Relaxed structures from a DFT study of interstitial N at the 30° Shockley partial in Si (Fd-3m)

They can include metastable forms and reference structures, such as a clean host or a free molecule. Learned potentials proposed many of the starting structures, and made any amorphous part.

The defect in the perfect supercell (NSi576, charge -3), relaxed in r2SCAN:
577
Lattice="20.0042 -18.8602 0 20.0042 18.8602 0 0 0 15.3993" pbc="T T T"
Si 19.999 -16.496 0
Si 22.222 -15.715 0.004
Si 22.228 -13.355 0.003
Si 15.562 -13.329 0.007
Si 17.788 -12.553 0.003
Si 24.45 -12.574 0.002
Si 11.111 -10.195 0.004
Si 17.788 -10.2 0.003
Si 24.452 -10.215 0.001
Si 13.337 -9.417 0.003
Si 20.012 -9.42 0.001
Si 26.674 -9.434 -0.001
Si 13.337 -7.062 0.002
Si 20.012 -7.065 0.001
Si 26.679 -7.074 -0.001
Si 8.886 -6.28 0.002
Si 15.562 -6.28 0.002
Si 22.236 -6.284 -0.001
Si 35.563 -4.003 0.019
Si 8.886 -3.924 0.003
Si 15.562 -3.925 0.001
Si 28.911 -3.928 0.001
Si 4.436 -3.144 0.003
Si 11.111 -3.141 0.002
Si 17.786 -3.143 0
Si 4.436 -0.786 0.003
Si 11.111 -0.786 0.001
Si 17.787 -0.788 -0.001
Si 37.767 -0.77 -0.001
Si 6.659 -0.001 0.002
Si 13.336 -0.004 0
Si 26.684 0.001 -0.001
Si 39.994 0 0.006
Si 33.343 0.075 0.019
Si 6.661 2.355 0.002
Si 13.335 2.352 -0.001
Si 33.336 2.418 0.011
Si 8.886 3.136 0.001
Si 28.903 3.15 -0.001
Si 35.568 3.181 0.006
Si 8.886 5.491 0
Si 28.899 5.509 0.001
Si 11.11 6.271 0
Si 17.786 6.266 -0.001
Si 24.452 6.287 -0.002
Si 31.115 6.313 0.005
Si 17.786 8.619 0.001
Si 24.449 8.645 -0.001
Si 13.335 9.4 0.002
Si 20.002 9.423 -0.001
Si 26.671 9.434 0.001
Si 13.334 11.75 0.002
Si 19.998 11.782 -0.001
Si 26.669 11.791 0.002
Si 15.566 12.514 0.008
Si 22.22 12.572 0.001
Si 22.217 14.931 0.003
Si 18.891 -15.71 1.927
Si 18.894 -13.352 1.927
Si 25.561 -13.36 1.927
Si 14.447 -12.552 1.931
Si 21.117 -12.569 1.927
Si 14.449 -10.198 1.93
Si 21.119 -10.212 1.926
Si 27.785 -10.22 1.924
Si 9.999 -9.416 1.928
Si 16.674 -9.419 1.928
Si 23.341 -9.429 1.926
Si 9.999 -7.061 1.928
Si 16.674 -7.064 1.927
Si 23.344 -7.072 1.924
Si 30.01 -7.079 1.922
Si 12.224 -6.279 1.927
Si 18.898 -6.283 1.925
Si 25.566 -6.288 1.924
Si 32.233 -6.297 1.921
Si 5.55 -3.927 1.928
Si 12.224 -3.924 1.927
Si 18.899 -3.927 1.924
Si 25.569 -3.93 1.925
Si 32.234 -3.937 1.929
Si 7.772 -3.139 1.926
Si 14.449 -3.142 1.926
Si 21.124 -3.146 1.923
Si 27.792 -3.147 1.923
Si 34.454 -3.148 1.916
Si 1.105 -0.782 1.929
Si 7.773 -0.783 1.927
Si 14.449 -0.787 1.925
Si 21.125 -0.791 1.922
Si 27.797 -0.786 1.924
Si 34.451 -0.78 1.917
Si 3.328 0.001 1.93
Si 9.998 -0.002 1.926
Si 16.673 -0.005 1.924
Si 23.348 -0.002 1.923
Si 30.024 -0.008 1.915
Si 36.671 0.008 1.932
Si 3.331 2.359 1.928
Si 9.999 2.354 1.926
Si 16.673 2.35 1.923
Si 23.346 2.356 1.922
Si 30.017 2.357 1.921
Si 36.672 2.368 1.926
Si 5.553 3.143 1.927
Si 12.223 3.135 1.925
Si 18.898 3.132 1.923
Si 25.568 3.143 1.923
Si 32.227 3.183 1.931
Si 12.224 5.49 1.924
Si 18.898 5.487 1.924
Si 25.565 5.502 1.923
Si 32.225 5.533 1.934
Si 7.779 6.283 1.925
Si 14.449 6.27 1.925
Si 21.117 6.282 1.923
Si 27.786 6.292 1.925
Si 14.45 8.624 1.927
Si 21.115 8.64 1.924
Si 27.784 8.65 1.926
Si 10.004 9.423 1.922
Si 16.677 9.398 1.93
Si 23.336 9.43 1.924
Si 16.674 11.749 1.929
Si 23.333 11.788 1.925
Si 18.884 12.575 1.921
Si 25.555 12.576 1.926
Si 18.877 14.94 1.917
Si 21.104 15.718 1.928
Si 24.452 -10.216 3.85
Si 26.675 -9.432 3.849
Si 26.678 -7.074 3.849
Si 8.884 -6.273 3.848
Si 22.233 -6.287 3.85
Si 28.901 -6.29 3.848
Si 22.235 -3.93 3.849
Si 17.787 -3.145 3.849
Si 24.458 -3.145 3.85
Si 17.787 -0.79 3.848
Si 24.46 -0.787 3.848
Si 13.336 -0.003 3.85
Si 20.013 -0.01 3.846
Si 26.684 -0.002 3.849
Si 20.013 2.344 3.843
Si 13.336 2.352 3.849
Si 26.68 2.357 3.847
Si 33.341 2.362 3.843
Si 15.561 3.133 3.848
Si 22.232 3.139 3.846
Si 28.904 3.143 3.846
Si 8.891 5.498 3.85
Si 15.562 5.488 3.849
Si 22.231 5.497 3.846
Si 28.898 5.504 3.849
Si 11.114 6.281 3.848
Si 17.787 6.269 3.85
Si 24.451 6.287 3.847
Si 11.115 8.639 3.848
Si 24.45 8.645 3.848
Si 13.339 9.422 3.847
Si 20.003 9.428 3.847
Si 26.67 9.435 3.849
Si 13.339 11.781 3.848
Si 19.997 11.789 3.847
Si 15.56 12.569 3.84
Si 20 -16.499 3.853
Si 22.223 -15.715 3.853
Si 15.558 -13.35 3.852
Si 22.227 -13.357 3.852
Si 17.782 -12.568 3.852
Si 24.45 -12.573 3.851
Si 11.11 -10.197 3.854
Si 17.784 -10.21 3.852
Si 13.335 -9.417 3.853
Si 20.007 -9.427 3.851
Si 13.336 -7.062 3.852
Si 20.009 -7.07 3.85
Si 15.561 -6.281 3.851
Si 8.885 -3.919 3.851
Si 15.562 -3.926 3.85
Si 28.903 -3.931 3.851
Si 35.556 -3.926 3.851
Si 4.437 -3.142 3.853
Si 11.11 -3.139 3.851
Si 31.127 -3.148 3.854
Si 4.439 -0.784 3.855
Si 11.111 -0.784 3.851
Si 31.127 -0.787 3.85
Si 37.778 -0.781 3.858
Si 6.662 0.001 3.853
Si 33.35 -0.003 3.852
Si 40.002 0.002 3.856
Si 6.665 2.358 3.852
Si 8.888 3.141 3.851
Si 35.563 3.151 3.852
Si 31.115 6.308 3.856
Si 17.786 8.624 3.852
Si 26.669 11.793 3.85
Si 22.221 12.574 3.85
Si 22.217 14.934 3.853
Si 17.775 15.719 3.852
Si 18.89 -15.714 5.779
Si 18.892 -13.355 5.777
Si 25.561 -13.36 5.776
Si 14.448 -12.563 5.776
Si 21.115 -12.571 5.777
Si 14.448 -10.206 5.776
Si 21.118 -10.214 5.776
Si 27.786 -10.218 5.774
Si 9.993 -9.403 5.768
Si 16.672 -9.424 5.776
Si 23.341 -9.43 5.775
Si 9.996 -7.051 5.772
Si 16.673 -7.067 5.776
Si 23.344 -7.072 5.774
Si 30.011 -7.075 5.774
Si 12.222 -6.276 5.775
Si 18.897 -6.285 5.775
Si 25.567 -6.288 5.774
Si 32.234 -6.29 5.776
Si 5.55 -3.926 5.778
Si 12.224 -3.922 5.775
Si 18.899 -3.929 5.774
Si 25.57 -3.929 5.775
Si 32.234 -3.93 5.784
Si 7.773 -3.139 5.777
Si 14.448 -3.142 5.774
Si 21.123 -3.146 5.774
Si 27.794 -3.145 5.778
Si 34.457 -3.146 5.788
Si 1.102 -0.784 5.783
Si 7.774 -0.783 5.779
Si 14.449 -0.787 5.774
Si 21.125 -0.79 5.773
Si 27.796 -0.786 5.776
Si 34.448 -0.783 5.789
Si 3.326 0 5.78
Si 9.998 0 5.776
Si 16.674 -0.007 5.772
Si 23.347 -0.003 5.773
Si 30.02 -0.002 5.78
Si 36.671 0.002 5.787
Si 16.675 2.347 5.771
Si 3.33 2.359 5.779
Si 10 2.356 5.775
Si 23.344 2.355 5.771
Si 30.013 2.358 5.774
Si 36.671 2.362 5.78
Si 5.553 3.143 5.777
Si 12.224 3.138 5.774
Si 18.902 3.122 5.767
Si 25.566 3.143 5.771
Si 32.235 3.147 5.771
Si 12.226 5.495 5.773
Si 18.905 5.473 5.763
Si 25.562 5.502 5.772
Si 32.23 5.51 5.773
Si 7.779 6.285 5.774
Si 14.45 6.277 5.771
Si 21.119 6.281 5.77
Si 27.783 6.291 5.771
Si 14.449 8.634 5.771
Si 21.118 8.641 5.771
Si 27.782 8.65 5.773
Si 10.005 9.427 5.773
Si 16.672 9.421 5.769
Si 23.339 9.43 5.772
Si 16.666 11.784 5.769
Si 23.335 11.788 5.774
Si 18.888 12.573 5.775
Si 25.557 12.576 5.775
Si 18.881 14.933 5.783
Si 21.105 15.717 5.78
Si 19.999 -16.5 7.706
Si 22.222 -15.716 7.704
Si 22.227 -13.358 7.702
Si 15.558 -13.348 7.701
Si 17.782 -12.566 7.702
Si 24.449 -12.573 7.7
Si 11.106 -10.181 7.686
Si 17.784 -10.209 7.701
Si 24.452 -10.216 7.699
Si 13.335 -9.413 7.696
Si 20.007 -9.426 7.7
Si 26.675 -9.431 7.699
Si 13.336 -7.059 7.699
Si 20.009 -7.069 7.7
Si 26.679 -7.073 7.699
Si 8.885 -6.277 7.701
Si 15.561 -6.279 7.699
Si 22.233 -6.286 7.699
Si 28.902 -6.289 7.701
Si 8.885 -3.922 7.702
Si 15.562 -3.924 7.699
Si 22.237 -3.929 7.699
Si 28.907 -3.929 7.705
Si 35.546 -3.922 7.732
Si 4.436 -3.143 7.704
Si 11.11 -3.141 7.701
Si 17.787 -3.143 7.699
Si 24.461 -3.144 7.701
Si 31.131 -3.146 7.716
Si 4.436 -0.785 7.706
Si 11.111 -0.786 7.701
Si 17.787 -0.788 7.698
Si 24.461 -0.786 7.699
Si 31.132 -0.785 7.711
Si 37.773 -0.783 7.72
Si 6.66 0 7.704
Si 13.336 -0.005 7.699
Si 20.012 -0.007 7.697
Si 26.685 0 7.701
Si 33.358 -0.006 7.733
Si 39.997 0 7.71
Si 20.012 2.348 7.696
Si 6.664 2.357 7.702
Si 13.336 2.35 7.697
Si 26.677 2.359 7.696
Si 33.341 2.363 7.699
Si 8.888 3.14 7.7
Si 15.561 3.13 7.695
Si 22.233 3.14 7.696
Si 28.898 3.147 7.697
Si 35.561 3.153 7.705
Si 8.89 5.497 7.699
Si 15.562 5.484 7.692
Si 22.231 5.498 7.696
Si 28.896 5.509 7.696
Si 11.114 6.28 7.697
Si 17.792 6.251 7.681
Si 24.452 6.287 7.697
Si 31.105 6.332 7.675
Si 11.115 8.638 7.698
Si 17.796 8.598 7.671
Si 24.449 8.645 7.699
Si 13.339 9.42 7.696
Si 20.005 9.423 7.694
Si 26.67 9.434 7.699
Si 13.339 11.778 7.7
Si 20.002 11.784 7.698
Si 26.668 11.792 7.7
Si 15.56 12.569 7.697
Si 22.224 12.572 7.698
Si 22.216 14.931 7.706
Si 17.768 15.716 7.713
Si 18.889 -15.709 9.63
Si 18.895 -13.351 9.628
Si 25.56 -13.361 9.625
Si 21.117 -12.568 9.626
Si 14.448 -12.544 9.618
Si 14.45 -10.193 9.621
Si 21.12 -10.211 9.625
Si 27.785 -10.221 9.623
Si 9.999 -9.416 9.622
Si 16.675 -9.415 9.623
Si 23.342 -9.428 9.624
Si 9.999 -7.061 9.625
Si 16.675 -7.061 9.624
Si 23.345 -7.07 9.623
Si 30.012 -7.08 9.625
Si 12.224 -6.279 9.625
Si 18.899 -6.281 9.624
Si 25.568 -6.286 9.624
Si 32.235 -6.298 9.628
Si 5.549 -3.928 9.628
Si 12.224 -3.924 9.626
Si 18.9 -3.925 9.624
Si 25.576 -3.927 9.626
Si 32.243 -3.938 9.643
Si 7.772 -3.141 9.627
Si 14.448 -3.142 9.625
Si 21.124 -3.144 9.624
Si 27.801 -3.143 9.633
Si 1.095 -0.786 9.638
Si 7.773 -0.785 9.627
Si 14.449 -0.787 9.624
Si 21.125 -0.788 9.623
Si 27.801 -0.782 9.627
Si 3.321 -0.002 9.631
Si 9.997 -0.004 9.626
Si 16.674 -0.005 9.623
Si 23.348 -0.001 9.623
Si 30.028 -0.001 9.643
Si 36.661 0.009 9.646
Si 3.329 2.357 9.628
Si 9.998 2.352 9.624
Si 16.673 2.351 9.621
Si 23.345 2.357 9.622
Si 30.012 2.367 9.621
Si 36.67 2.369 9.633
Si 5.552 3.141 9.626
Si 12.222 3.132 9.622
Si 18.898 3.132 9.62
Si 25.567 3.144 9.622
Si 32.202 3.24 9.569
Si 12.223 5.486 9.62
Si 18.898 5.487 9.618
Si 25.564 5.503 9.623
Si 32.213 5.574 9.593
Si 7.778 6.282 9.624
Si 14.448 6.264 9.617
Si 21.118 6.281 9.621
Si 27.785 6.293 9.622
Si 14.45 8.615 9.614
Si 21.115 8.639 9.621
Si 27.783 8.651 9.624
Si 10.003 9.422 9.623
Si 16.688 9.356 9.588
Si 23.337 9.429 9.623
Si 16.699 11.69 9.566
Si 23.333 11.787 9.625
Si 18.888 12.565 9.621
Si 25.556 12.575 9.626
Si 18.872 14.933 9.646
Si 21.099 15.713 9.631
Si 34.461 -3.154 9.689
Si 34.443 -0.774 9.691
Si 15.567 -13.317 11.545
Si 24.449 -12.574 11.549
Si 17.792 -12.545 11.549
Si 11.111 -10.195 11.549
Si 17.79 -10.193 11.549
Si 24.453 -10.215 11.548
Si 13.337 -9.417 11.55
Si 20.014 -9.416 11.549
Si 26.675 -9.432 11.547
Si 20.013 -7.062 11.549
Si 26.682 -7.071 11.547
Si 22.237 -6.281 11.549
Si 28.905 -6.285 11.549
Si 35.598 -4.147 11.506
Si 15.562 -3.925 11.55
Si 22.238 -3.926 11.549
Si 17.786 -3.143 11.549
Si 24.462 -3.141 11.549
Si 17.787 -0.787 11.548
Si 24.462 -0.784 11.548
Si 13.336 -0.004 11.549
Si 20.011 -0.005 11.547
Si 33.307 0.219 11.508
Si 13.335 2.351 11.548
Si 20.011 2.351 11.546
Si 26.681 2.361 11.548
Si 33.305 2.526 11.485
Si 8.884 3.133 11.549
Si 15.56 3.133 11.546
Si 22.232 3.14 11.547
Si 28.902 3.152 11.548
Si 35.565 3.197 11.544
Si 8.884 5.487 11.548
Si 15.56 5.488 11.545
Si 22.23 5.498 11.547
Si 28.898 5.51 11.548
Si 11.108 6.264 11.545
Si 17.786 6.267 11.544
Si 24.452 6.287 11.548
Si 31.116 6.312 11.545
Si 11.106 8.616 11.545
Si 17.785 8.62 11.542
Si 24.449 8.645 11.549
Si 13.33 9.389 11.54
Si 20.003 9.421 11.546
Si 26.671 9.434 11.549
Si 13.336 11.735 11.54
Si 19.998 11.78 11.548
Si 15.596 12.406 11.481
Si 19.996 -16.504 11.555
Si 22.219 -15.718 11.552
Si 22.226 -13.357 11.551
Si 13.337 -7.062 11.55
Si 8.887 -6.279 11.551
Si 15.562 -6.28 11.55
Si 8.886 -3.924 11.552
Si 28.933 -3.918 11.554
Si 4.435 -3.145 11.553
Si 11.111 -3.141 11.551
Si 31.167 -3.143 11.582
Si 4.435 -0.787 11.555
Si 11.111 -0.786 11.55
Si 31.164 -0.765 11.571
Si 37.737 -0.786 11.586
Si 6.659 -0.003 11.552
Si 26.686 0.002 11.55
Si 39.972 -0.011 11.56
Si 6.66 2.353 11.551
Si 26.669 11.791 11.551
Si 22.219 12.571 11.55
Si 22.216 14.93 11.554
Si 17.737 15.696 11.573
N 34.446 -1.965 12.871
Si 34.449 -3.515 13.411
Si 34.456 -0.417 13.412
Si 18.927 -15.649 13.475
Si 25.55 -13.372 13.475
Si 18.919 -13.307 13.476
Si 14.45 -12.552 13.476
Si 21.136 -12.543 13.476
Si 14.45 -10.198 13.476
Si 21.131 -10.193 13.475
Si 27.766 -10.246 13.473
Si 10 -9.416 13.475
Si 16.675 -9.418 13.476
Si 23.352 -9.417 13.474
Si 9.999 -7.061 13.476
Si 16.675 -7.063 13.476
Si 23.352 -7.063 13.473
Si 29.974 -7.139 13.469
Si 32.188 -6.402 13.472
Si 12.224 -6.28 13.476
Si 18.899 -6.281 13.474
Si 25.573 -6.281 13.473
Si 32.19 -4.078 13.497
Si 5.55 -3.928 13.477
Si 12.224 -3.924 13.476
Si 18.9 -3.926 13.474
Si 25.578 -3.924 13.473
Si 7.773 -3.142 13.477
Si 14.449 -3.142 13.475
Si 21.124 -3.143 13.473
Si 27.803 -3.14 13.473
Si 1.094 -0.788 13.478
Si 7.773 -0.785 13.477
Si 14.449 -0.787 13.474
Si 21.124 -0.787 13.472
Si 27.801 -0.781 13.476
Si 3.318 -0.005 13.478
Si 9.998 -0.003 13.476
Si 16.673 -0.005 13.473
Si 23.347 -0.001 13.473
Si 30.022 0.009 13.476
Si 36.715 0.148 13.501
Si 3.324 2.353 13.477
Si 9.998 2.353 13.475
Si 16.673 2.351 13.472
Si 23.345 2.357 13.472
Si 30.017 2.37 13.473
Si 36.718 2.472 13.477
Si 5.546 3.134 13.476
Si 12.223 3.134 13.473
Si 18.898 3.132 13.471
Si 25.568 3.144 13.472
Si 32.227 3.19 13.47
Si 12.223 5.489 13.473
Si 18.897 5.487 13.471
Si 25.565 5.503 13.473
Si 32.225 5.538 13.478
Si 7.767 6.264 13.473
Si 14.447 6.27 13.472
Si 21.117 6.281 13.472
Si 27.786 6.292 13.474
Si 14.447 8.624 13.471
Si 21.115 8.639 13.473
Si 27.784 8.65 13.475
Si 9.979 9.379 13.47
Si 16.676 9.394 13.474
Si 23.336 9.429 13.474
Si 16.673 11.743 13.467
Si 23.333 11.787 13.475
Si 18.884 12.562 13.473
Si 25.556 12.575 13.476
Si 18.879 14.922 13.479
Si 21.1 15.713 13.48
Si 28.902 -6.293 15.394
Si 22.238 -3.928 15.397
Si 31.139 -3.158 15.395
Si 24.461 -3.143 15.397
Si 24.461 -0.785 15.398
Si 31.147 -0.787 15.389
Si 20.011 -0.005 15.397
Si 20.01 2.351 15.396
Si 26.681 2.36 15.397
Si 15.56 3.133 15.397
Si 22.232 3.14 15.397
Si 15.56 5.488 15.397
Si 22.23 5.498 15.397
Si 11.109 8.625 15.398
Si 17.755 15.719 15.391
